Relaxed structures: R-3m B(11-20) on F-43m InP(110)

2 cells of B(11-20) on 3 of InP(110), with [2-201] along [1-1-2]; the film is strained by +4.1% and −0.2% in the plane and −0.6% along its normal. The learned potential PET-MAD placed the film on the substrate, for up to three pairs of terminations. DFT then relaxed up to 6 Å on each side of the interface, with the rest of the substrate held and the rest of the film rigid, and the same atoms of each slab alone.

The interface (B168In33P33), relaxed in r2SCAN+rVV10:
234
Lattice="4.162 5.886 0 -8.3241 5.886 0 0 0 53.76" pbc="T T F"
P -2.083 4.235 7.364
P 2.079 4.235 7.364
P -2.083 10.121 7.364
In -4.165 5.468 8.025
In -0.003 5.468 8.025
In -4.165 11.354 8.025
In -2.078 2.93 9.584
In -6.24 8.816 9.584
In -2.078 8.816 9.584
P 0.002 1.466 9.684
P -4.16 7.352 9.684
P 0.002 7.352 9.684
P -2.08 4.383 11.718
P 2.082 4.383 11.718
P -2.08 10.269 11.718
In -4.16 5.865 11.778
In 0.002 5.865 11.778
In -4.16 11.752 11.778
P 0 1.472 13.824
In -2.081 2.943 13.824
In 2.081 2.943 13.824
P -4.162 7.357 13.824
P 0 7.357 13.824
In -2.081 8.829 13.824
In 0 0 15.905
P -6.243 4.414 15.905
P -2.081 4.415 15.905
P 2.081 4.415 15.905
In -4.162 5.886 15.905
In 0 5.886 15.905
P 0 1.472 17.986
In -2.081 2.943 17.986
In 2.081 2.943 17.986
P -4.162 7.357 17.986
P 0 7.357 17.986
In -2.081 8.829 17.986
In 0 0 20.067
P -6.243 4.414 20.067
P -2.081 4.415 20.067
P 2.081 4.415 20.067
In -4.162 5.886 20.067
In 0 5.886 20.067
P 0 1.472 22.148
In -2.081 2.943 22.148
In 2.081 2.943 22.148
P -4.162 7.357 22.148
P 0 7.357 22.148
In -2.081 8.829 22.148
P -6.222 4.651 24.046
P -2.018 4.405 24.154
In -4.029 5.931 24.214
P 2.016 4.286 24.34
In 0.025 5.912 24.282
In 4.041 5.857 24.405
In -1.955 8.948 25.923
In -1.895 2.745 26.075
P -4.014 7.505 26.204
P 0.034 7.456 26.32
In 1.894 2.683 26.401
P -0.067 1.08 26.93
P -1.062 4.433 27.703
P -5.711 4.9 27.894
In -2.701 6.233 27.96
P 1.862 3.899 28.57
In 0.673 6.267 28.741
B -0.403 1.603 29.145
B -1.09 3.288 29.255
B -4.598 4.436 29.356
B -5.298 6.087 29.372
In -4.201 9.806 29.488
B -2.022 1.809 29.748
B 0.583 2.962 29.747
B -6.244 4.669 29.849
B -3.697 5.865 29.871
B 0.633 1.368 30.61
B -2.113 3.373 30.674
B -3.517 4.271 30.713
B -6.318 6.336 30.725
B 3.162 6.498 30.684
B -0.458 4.136 30.751
B -4.647 7.078 30.778
B -1.023 9.349 30.794
B -2.094 1.813 31.492
B 0.63 2.897 31.496
B -6.26 4.761 31.592
B 3.115 4.796 31.634
B -3.553 5.841 31.552
B -0.44 5.854 31.575
B -1.044 7.705 31.593
B -4.601 8.782 31.648
B -0.41 1.528 32.074
B -1.047 3.184 32.108
B -4.588 4.453 32.144
B -5.242 6.149 32.147
B 2.075 3.35 32.196
B -2.079 6.297 32.185
B 0.609 7.244 32.184
B -3.56 10.204 32.247
B 2.055 4.864 33.093
B -1.042 5.114 33.079
B 3.732 5.508 33.117
B 0.616 5.735 33.08
B -2.093 7.798 33.094
B -5.215 8.046 33.109
B -0.43 8.403 33.102
B -3.533 8.674 33.106
B 2.058 3.326 33.953
B -2.099 6.262 33.95
B 0.622 7.258 33.953
B -3.549 10.204 33.98
B -0.424 1.491 34.069
B -1.05 3.184 34.059
B -4.588 4.442 34.07
B -5.219 6.136 34.079
B 3.114 4.678 34.539
B -0.427 5.903 34.537
B -1.048 7.621 34.539
B -4.589 8.846 34.537
B -2.097 1.837 34.651
B 0.614 2.852 34.651
B -6.259 4.78 34.651
B -3.548 5.795 34.651
B 0.629 1.313 35.521
B -2.102 3.379 35.52
B -0.439 4.022 35.52
B -3.533 4.256 35.521
B -6.264 6.322 35.52
B 3.127 6.556 35.521
B -4.601 6.965 35.52
B -1.036 9.499 35.521
B -2.096 1.837 36.393
B 0.613 2.85 36.389
B -6.258 4.78 36.393
B -3.549 5.793 36.389
B 3.111 4.678 36.502
B -0.428 5.902 36.504
B -1.051 7.621 36.502
B -4.59 8.845 36.504
B -0.427 1.488 36.969
B -1.048 3.207 36.972
B -4.589 4.431 36.969
B -5.21 6.15 36.972
B 2.065 3.308 37.083
B -2.097 6.251 37.083
B 0.614 7.267 37.084
B -3.548 10.21 37.084
B 2.06 4.85 37.953
B -1.036 5.085 37.953
B 3.723 5.494 37.952
B 0.629 5.727 37.954
B -2.102 7.793 37.953
B -5.198 8.028 37.953
B -0.439 8.437 37.952
B -3.533 8.67 37.954
B 2.066 3.308 38.825
B -2.096 6.252 38.825
B 0.613 7.265 38.822
B -3.549 10.208 38.822
B -0.428 1.488 38.937
B -1.051 3.206 38.935
B -4.59 4.431 38.937
B -5.213 6.149 38.935
B 3.114 4.678 39.405
B -0.427 5.903 39.402
B -1.048 7.621 39.405
B -4.589 8.846 39.402
B -2.097 1.837 39.516
B 0.614 2.852 39.517
B -6.259 4.78 39.516
B -3.548 5.795 39.517
B 0.629 1.313 40.386
B -2.102 3.379 40.386
B -0.439 4.022 40.385
B -3.533 4.256 40.386
B -6.264 6.322 40.386
B 3.127 6.556 40.386
B -4.601 6.965 40.385
B -1.036 9.499 40.386
B -2.096 1.837 41.258
B 0.613 2.85 41.254
B -6.258 4.78 41.258
B -3.549 5.793 41.254
B 3.111 4.678 41.367
B -0.428 5.902 41.369
B -1.051 7.621 41.367
B -4.59 8.845 41.369
B -0.427 1.488 41.835
B -1.048 3.207 41.837
B -4.589 4.431 41.835
B -5.21 6.15 41.837
B 2.062 3.32 41.946
B -2.1 6.263 41.946
B 0.617 7.253 41.945
B -3.545 10.196 41.945
B 2.072 4.856 42.81
B -1.043 5.117 42.804
B 3.726 5.455 42.803
B 0.612 5.718 42.81
B -2.09 7.799 42.81
B -5.205 8.06 42.804
B -0.436 8.398 42.803
B -3.551 8.661 42.81
B -0.416 1.499 43.727
B -1.058 3.2 43.729
B 2.11 3.353 43.709
B -4.579 4.442 43.727
B -5.22 6.143 43.729
B -2.052 6.296 43.709
B 0.571 7.222 43.706
B -3.591 10.165 43.706
B -2.093 1.803 44.283
B 0.613 2.89 44.286
B -6.255 4.746 44.283
B 3.114 4.768 44.317
B -3.549 5.833 44.286
B -0.431 5.809 44.318
B -1.048 7.711 44.317
B -4.593 8.752 44.318
B -0.451 4.189 45.121
B 3.138 6.389 45.11
B -4.613 7.132 45.121
B -1.024 9.332 45.11
B 0.649 1.305 45.155
B -2.129 3.387 45.156
B -3.513 4.248 45.155
B -6.291 6.33 45.156
B -1.922 1.838 45.95
B 0.443 2.851 45.956
B -6.084 4.781 45.95
B -3.719 5.794 45.956
B -0.429 1.567 46.469
B -1.054 3.124 46.468
B -4.591 4.51 46.469
B -5.216 6.067 46.468

The strained slab of R-3m B(11-20) alone (B168), relaxed in r2SCAN+rVV10:
168
Lattice="4.162 5.886 0 -8.3241 5.886 0 0 0 30.24" pbc="T T F"
B -0.439 1.576 6.546
B -1.063 3.107 6.546
B -4.601 4.519 6.545
B -5.225 6.051 6.545
B -1.92 1.835 7.073
B 0.417 2.848 7.073
B -6.081 4.778 7.072
B -3.744 5.792 7.073
B 0.631 1.296 7.883
B -2.134 3.386 7.883
B -3.531 4.24 7.883
B -0.453 4.186 7.928
B -6.295 6.33 7.883
B 3.111 6.383 7.927
B -4.615 7.129 7.927
B -1.05 9.326 7.926
B -2.12 1.802 8.719
B 0.616 2.88 8.72
B -6.281 4.746 8.718
B 3.102 4.75 8.748
B -3.546 5.823 8.719
B -0.444 5.819 8.747
B -1.061 7.693 8.748
B -4.606 8.762 8.747
B -0.443 1.489 9.308
B -1.061 3.193 9.308
B -4.604 4.432 9.308
B -5.223 6.136 9.307
B 2.088 3.338 9.358
B -2.074 6.281 9.358
B 0.57 7.232 9.356
B -3.591 10.175 9.356
B 0.607 5.722 10.248
B -3.555 8.665 10.248
B 2.051 4.847 10.25
B -1.053 5.117 10.26
B 3.711 5.453 10.259
B -2.111 7.79 10.25
B -5.215 8.06 10.26
B -0.451 8.397 10.259
B 2.049 3.317 11.121
B -2.113 6.26 11.121
B 0.609 7.252 11.119
B -3.553 10.195 11.119
B -0.442 1.499 11.239
B -1.062 3.181 11.239
B -4.604 4.442 11.239
B -5.225 6.124 11.239
B 3.102 4.673 11.705
B -0.439 5.898 11.703
B -1.06 7.616 11.705
B -4.601 8.841 11.703
B -2.109 1.832 11.817
B 0.602 2.847 11.817
B -6.271 4.775 11.817
B -3.56 5.79 11.817
B 0.617 1.308 12.687
B -2.114 3.374 12.687
B -0.451 4.017 12.686
B -3.545 4.251 12.687
B -6.276 6.317 12.687
B 3.114 6.551 12.687
B -4.613 6.96 12.686
B -1.048 9.494 12.687
B -2.108 1.832 13.559
B 0.601 2.845 13.555
B -6.27 4.775 13.559
B -3.561 5.788 13.555
B 3.099 4.673 13.668
B -0.44 5.897 13.67
B -1.063 7.616 13.668
B -4.602 8.84 13.67
B -0.439 1.483 14.136
B -1.06 3.202 14.138
B -4.601 4.426 14.136
B -5.222 6.145 14.138
B 2.053 3.303 14.249
B -2.109 6.246 14.249
B 0.602 7.262 14.25
B -3.56 10.205 14.25
B 2.048 4.845 15.119
B -1.048 5.08 15.119
B 3.711 5.489 15.118
B 0.617 5.722 15.12
B -2.114 7.788 15.119
B -5.21 8.023 15.119
B -0.451 8.432 15.118
B -3.545 8.665 15.12
B 2.054 3.304 15.992
B -2.108 6.247 15.992
B 0.601 7.26 15.988
B -3.561 10.203 15.988
B -0.44 1.483 16.103
B -1.063 3.201 16.101
B -4.602 4.426 16.103
B -5.225 6.144 16.101
B 3.102 4.673 16.571
B -0.439 5.898 16.568
B -1.06 7.616 16.571
B -4.601 8.841 16.568
B -2.109 1.832 16.682
B 0.602 2.847 16.683
B -6.271 4.775 16.682
B -3.56 5.79 16.683
B 0.617 1.308 17.552
B -2.114 3.374 17.552
B -0.451 4.017 17.551
B -3.545 4.251 17.552
B -6.276 6.317 17.552
B 3.114 6.551 17.552
B -4.613 6.96 17.551
B -1.048 9.494 17.552
B -2.108 1.832 18.424
B 0.601 2.845 18.421
B -6.27 4.775 18.424
B -3.561 5.788 18.421
B 3.099 4.673 18.533
B -0.44 5.897 18.535
B -1.063 7.616 18.533
B -4.602 8.84 18.535
B -0.439 1.483 19.001
B -1.06 3.202 19.003
B -4.601 4.426 19.001
B -5.222 6.145 19.003
B 2.05 3.315 19.112
B -2.112 6.258 19.112
B 0.605 7.248 19.111
B -3.557 10.191 19.111
B 2.06 4.851 19.976
B -1.055 5.112 19.971
B 3.714 5.45 19.969
B 0.6 5.713 19.977
B -2.102 7.794 19.976
B -5.217 8.055 19.971
B -0.448 8.393 19.969
B -3.563 8.656 19.977
B -0.428 1.494 20.893
B -1.07 3.195 20.895
B 2.098 3.348 20.875
B -4.59 4.437 20.893
B -5.232 6.138 20.895
B -2.064 6.291 20.875
B 0.559 7.217 20.872
B -3.603 10.16 20.872
B -2.105 1.798 21.449
B -6.267 4.741 21.449
B 0.601 2.885 21.452
B 3.102 4.763 21.483
B -3.561 5.828 21.452
B -0.443 5.804 21.484
B -1.06 7.706 21.483
B -4.605 8.748 21.484
B 0.637 1.3 22.321
B -2.141 3.382 22.322
B -3.525 4.243 22.321
B -0.463 4.184 22.287
B -6.303 6.325 22.322
B 3.126 6.384 22.276
B -4.625 7.128 22.287
B -1.036 9.327 22.276
B -1.934 1.833 23.117
B 0.431 2.846 23.122
B -6.096 4.776 23.117
B -3.731 5.789 23.122
B -0.441 1.562 23.635
B -1.066 3.119 23.634
B -4.603 4.505 23.635
B -5.228 6.062 23.634
